Relaxed structures from a DFT study of a free-standing 0.38 nm thick (110) film of CoSi2 (Fm-3m); 2 atomic layers

They can include metastable forms, forms that only their symmetry keeps from distorting, and reference structures, such as a clean host or a free molecule. Many lattices were held, and may come from another functional.

A film (2 Co and 4 Si atoms), relaxed in PBEsol:
6
Lattice="3.757 0 0 0 5.3132 0 0 0 16.9" pbc="T T F"
Co 1.878 2.657 7.439
Si 0 1.291 7.597
Si 0 4.023 7.597
Si 1.878 1.366 9.303
Si 1.878 3.947 9.303
Co 0 0 9.461

A film (2 Co and 4 Si atoms), relaxed in r2SCAN:
6
Lattice="3.757 0 0 0 5.3132 0 0 0 16.9" pbc="T T F"
Co 1.878 2.657 7.429
Si 0 1.279 7.602
Si 0 4.034 7.602
Si 1.878 1.377 9.298
Si 1.878 3.936 9.298
Co 0 0 9.471
